Relaxed surfaces of ZnMo6S8 (P1)

Miller indices refer to the conventional cell with roughly a = 6.5 Å, b = 6.5 Å, c = 6.5 Å, alpha = 94.7°, beta = 94.7°, gamma = 94.7°. A slab's termination, or an adsorbate's site, needn't be the most stable one. Unless it was free, the lattice is the bulk crystal's, which may come from another functional.

A (100) slab (12 Mo, 16 S and 2 Zn atoms), relaxed in RPBE with the first 20 atoms held:
30
Lattice="6.5953 0 0 -0.7401 6.6532 0 0 0 25.9758" pbc="T T F"
S 4.21 2.559 6.039
S 1.125 1.334 6.469
Mo 2.134 3.546 6.779
S 3.235 5.717 7.009
Zn 6.097 0.022 7.528
S 0.105 4.597 7.654
Mo 3.134 1.357 7.877
Mo 4.328 3.706 8.213
Mo 0.868 2.43 8.806
Mo 2.056 4.877 9.128
S 5.102 1.587 9.314
S 1.953 0.501 9.911
Mo 3.095 2.607 10.319
S 4.127 4.84 10.451
S 0.911 3.673 10.879
Zn 4.89 5.567 12.597
S 3.665 1.949 12.691
S 0.425 0.76 13.167
Mo 1.486 3.014 13.263
S 2.644 5.142 13.622
S 6.069 4.072 14.226
Mo 2.497 0.767 14.485
Mo 3.686 3.184 14.805
Mo 0.229 1.901 15.384
Mo 1.404 4.337 15.702
S 4.461 1.094 15.923
S 0.603 6.647 16.527
Mo 2.441 2.157 16.825
S 3.482 4.335 16.97
S 0.344 3.148 17.512

A (100) slab (12 Mo, 16 S and 2 Zn atoms), relaxed in RPBE with the first 19 atoms held:
30
Lattice="6.5953 0 0 -0.7401 6.6532 0 0 0 25.9758" pbc="T T F"
S 0.344 3.15 5.965
S 3.483 4.336 6.507
Mo 2.441 2.159 6.653
S 0.601 6.648 6.949
S 4.462 1.095 7.553
Mo 1.404 4.339 7.775
Mo 0.229 1.903 8.093
Mo 3.688 3.185 8.672
Mo 2.496 0.768 8.991
S 6.072 4.076 9.255
S 2.644 5.142 9.853
Mo 1.486 3.014 10.213
S 0.425 0.76 10.308
S 3.665 1.949 10.785
Zn 4.89 5.567 10.879
S 0.911 3.673 12.597
S 4.127 4.84 13.025
Mo 3.095 2.607 13.157
S 1.953 0.501 13.565
S 5.14 1.614 14.153
Mo 2.079 4.852 14.359
Mo 0.886 2.426 14.675
Mo 4.353 3.705 15.262
Mo 3.16 1.355 15.591
S 0.127 4.593 15.837
Zn 6.12 0.025 15.936
S 3.26 5.714 16.466
Mo 2.162 3.537 16.702
S 1.154 1.326 17.005
S 4.241 2.551 17.431

A (100) slab with H added as an adsorbate (1 H, 12 Mo, 16 S and 2 Zn atoms), relaxed in RPBE with the first 20 atoms held:
31
Lattice="6.5953 0 0 -0.7401 6.6532 0 0 0 25.9758" pbc="T T F"
S 4.21 2.559 6.039
S 1.125 1.334 6.469
Mo 2.134 3.546 6.779
S 3.235 5.717 7.009
Zn 6.097 0.022 7.528
S 0.105 4.597 7.654
Mo 3.134 1.357 7.877
Mo 4.328 3.706 8.213
Mo 0.868 2.43 8.806
Mo 2.056 4.877 9.128
S 5.102 1.587 9.314
S 1.953 0.501 9.911
Mo 3.095 2.607 10.319
S 4.127 4.84 10.451
S 0.911 3.673 10.879
Zn 4.89 5.567 12.597
S 3.665 1.949 12.691
S 0.425 0.76 13.167
Mo 1.486 3.014 13.263
S 2.644 5.142 13.622
S 6.077 4.055 14.229
Mo 2.502 0.784 14.489
Mo 3.692 3.161 14.812
Mo 0.25 1.897 15.394
Mo 1.411 4.296 15.709
S 4.471 1.081 15.953
S 0.586 6.619 16.544
Mo 2.425 2.068 16.842
S 3.537 4.438 16.925
S 0.408 3.117 17.573
H 3.459 3.51 18.007

A (100) slab with H added as an adsorbate (1 H, 12 Mo, 16 S and 2 Zn atoms), relaxed in RPBE with the first 20 atoms held:
31
Lattice="6.5953 0 0 -0.7401 6.6532 0 0 0 25.9758" pbc="T T F"
S 4.21 2.559 6.039
S 1.125 1.334 6.469
Mo 2.134 3.546 6.779
S 3.235 5.717 7.009
Zn 6.097 0.022 7.528
S 0.105 4.597 7.654
Mo 3.134 1.357 7.877
Mo 4.328 3.706 8.213
Mo 0.868 2.43 8.806
Mo 2.056 4.877 9.128
S 5.102 1.587 9.314
S 1.953 0.501 9.911
Mo 3.095 2.607 10.319
S 4.127 4.84 10.451
S 0.911 3.673 10.879
Zn 4.89 5.567 12.597
S 3.665 1.949 12.691
S 0.425 0.76 13.167
Mo 1.486 3.014 13.263
S 2.644 5.142 13.622
S 6.062 4.062 14.215
Mo 2.498 0.771 14.487
Mo 3.687 3.167 14.787
Mo 0.24 1.894 15.382
Mo 1.407 4.312 15.675
S 4.469 1.089 15.928
H 4.542 4.465 16.55
S 0.567 6.618 16.53
Mo 2.433 2.085 16.815
S 3.345 4.328 17.238
S 0.38 3.12 17.537

A (100) slab with H added as an adsorbate (1 H, 12 Mo, 16 S and 2 Zn atoms), relaxed in RPBE with the first 19 atoms held:
31
Lattice="6.5953 0 0 -0.7401 6.6532 0 0 0 25.9758" pbc="T T F"
S 0.344 3.15 5.965
S 3.483 4.336 6.507
Mo 2.441 2.159 6.653
S 0.601 6.648 6.949
S 4.462 1.095 7.553
Mo 1.404 4.339 7.775
Mo 0.229 1.903 8.093
Mo 3.688 3.185 8.672
Mo 2.496 0.768 8.991
S 6.072 4.076 9.255
S 2.644 5.142 9.853
Mo 1.486 3.014 10.213
S 0.425 0.76 10.308
S 3.665 1.949 10.785
Zn 4.89 5.567 10.879
S 0.911 3.673 12.597
S 4.127 4.84 13.025
Mo 3.095 2.607 13.157
S 1.953 0.501 13.565
S 5.147 1.631 14.121
Mo 2.088 4.831 14.354
Mo 0.892 2.429 14.667
Mo 4.357 3.723 15.224
Mo 3.16 1.381 15.567
Zn 6.165 0.036 15.808
S 0.116 4.61 15.826
S 3.299 5.728 16.429
Mo 2.158 3.575 16.69
S 1.141 1.349 16.995
H 5.255 3.176 17.377
S 4.109 2.448 17.636
